Relaxed point defects in MnFeCo2 (P4/mmm)

Each is one defect in a periodic cell, named by the atoms that it adds and removes. Nearby atoms may have rearranged, and its site needn't be the most stable one. Unless it was free, the lattice is the bulk crystal's, which may come from another functional.

One Mn vacancy (Co32Fe16Mn15, net moment 144.4 μB), relaxed in r2SCAN:
63
Lattice="5.689 5.689 -5.7062 5.689 -5.689 -5.7062 -5.689 -5.689 -5.7062" pbc="T T T"
Co 4.289 -4.294 -15.671
Co 4.264 -4.266 -12.888
Mn 8.563 -0.047 -11.456
Mn 0.005 -8.512 -11.406
Mn 0 -5.687 -11.409
Mn 2.841 -5.686 -11.409
Mn 2.84 -2.849 -11.407
Mn 5.688 -2.849 -11.408
Mn 2.866 0.005 -11.406
Mn 5.691 0 -11.409
Co 1.395 -1.4 -9.965
Co 1.396 1.396 -9.964
Co -1.427 -7.113 -9.935
Co 1.426 -7.113 -9.93
Co -1.425 -4.254 -9.945
Co 1.419 -4.264 -9.936
Co 4.266 -4.274 -9.921
Co -1.384 -1.384 -9.924
Co 4.266 -1.427 -9.935
Co 7.124 -1.425 -9.945
Co 4.265 1.426 -9.93
Co 7.115 1.419 -9.936
Fe -0.003 -8.54 -8.566
Fe -0.006 -5.684 -8.563
Fe -2.843 -2.843 -8.558
Fe 0.004 -2.848 -8.558
Fe 2.843 -2.849 -8.558
Fe 5.694 -2.848 -8.559
Fe 2.838 -0.003 -8.566
Fe 5.694 -0.006 -8.563
Fe 8.53 0.004 -8.558
Fe 8.529 2.843 -8.558
Fe 2.866 -5.725 -8.53
Fe 0.007 0.007 -8.529
Fe 2.886 2.886 -8.513
Fe 5.653 2.866 -8.53
Co -1.429 -7.113 -7.18
Co 1.386 -7.114 -7.194
Co -1.424 -4.264 -7.18
Co 1.432 -4.276 -7.18
Co -1.423 -1.423 -7.176
Co 1.423 -1.425 -7.182
Co 4.265 -1.429 -7.18
Co 7.114 -1.424 -7.18
Co 1.428 1.428 -7.185
Co 4.264 1.386 -7.194
Co 7.102 1.432 -7.18
Co 4.305 -4.282 -7.147
Mn -2.847 -2.847 -5.699
Mn 0.004 -2.848 -5.702
Mn 2.84 -2.849 -5.701
Mn 0.002 0.002 -5.7
Mn 2.84 -0.001 -5.702
Mn 2.873 2.873 -5.745
Mn 5.642 2.874 -5.75
Co 5.666 5.666 -5.723
Co -1.423 -1.423 -4.227
Co 1.415 -1.423 -4.215
Co 1.422 1.422 -4.223
Fe 2.842 0.005 -2.853
Fe -0.037 -0.037 -2.828
Co 1.407 -1.384 -1.44
Co 1.398 1.398 -1.444

One Fe vacancy (Co32Fe15Mn16, net moment 144.1 μB), relaxed in r2SCAN:
63
Lattice="5.689 5.689 -5.7062 5.689 -5.689 -5.7062 -5.689 -5.689 -5.7062" pbc="T T T"
Co 4.276 -4.279 -15.63
Fe 2.868 -5.725 -14.225
Co 4.287 -4.254 -12.913
Mn 0.002 -8.537 -11.407
Mn 0 -5.688 -11.407
Mn 2.883 -5.732 -11.445
Mn 2.845 -2.85 -11.41
Mn 0.004 -2.848 -11.403
Mn 5.692 -2.848 -11.406
Mn 2.841 0.001 -11.407
Mn 5.69 0 -11.407
Mn 8.53 0.004 -11.403
Co -1.424 -7.113 -9.938
Co 1.433 -7.115 -9.943
Co -1.422 -4.261 -9.928
Co 1.424 -4.268 -9.934
Co 4.266 -4.279 -9.943
Co -1.404 -1.404 -9.911
Co 1.41 -1.413 -9.924
Co 4.265 -1.424 -9.938
Co 7.118 -1.422 -9.928
Co 1.409 1.409 -9.921
Co 4.263 1.433 -9.943
Co 7.11 1.424 -9.934
Fe 0.006 -8.519 -8.563
Fe 0.006 -5.693 -8.562
Fe 2.844 -2.849 -8.563
Fe 5.685 -2.85 -8.562
Fe 2.859 0.006 -8.563
Fe 5.686 0.005 -8.562
Fe 2.839 2.839 -8.55
Fe 2.84 -5.686 -8.55
Fe -2.814 -2.814 -8.518
Fe -0.036 -2.821 -8.519
Co -0.025 -0.025 -8.528
Fe 5.692 2.84 -8.55
Co -1.423 -7.114 -7.177
Co 1.423 -7.113 -7.175
Co -1.423 -4.301 -7.19
Co 1.412 -4.257 -7.177
Co 4.264 -4.266 -7.176
Co 1.435 -1.403 -7.207
Co 4.264 -1.423 -7.177
Co 7.077 -1.423 -7.19
Co 1.408 1.408 -7.184
Co 4.265 1.423 -7.175
Co 7.121 1.412 -7.177
Mn -2.797 -2.797 -5.749
Mn -0.043 -2.807 -5.739
Mn 2.839 -2.844 -5.704
Mn -0.043 -0.043 -5.733
Mn 2.841 0.003 -5.7
Mn 2.843 2.843 -5.695
Co -1.423 -1.423 -4.17
Co 1.41 -1.423 -4.237
Co 1.421 1.42 -4.227
Fe 2.84 -2.845 -2.856
Fe 2.839 -0.004 -2.856
Fe 0.003 0.003 -2.844
Co -1.424 -1.424 -1.458
Co 1.423 -1.425 -1.47
Co 1.431 1.431 -1.47
Mn 0.004 0.004 -0.006
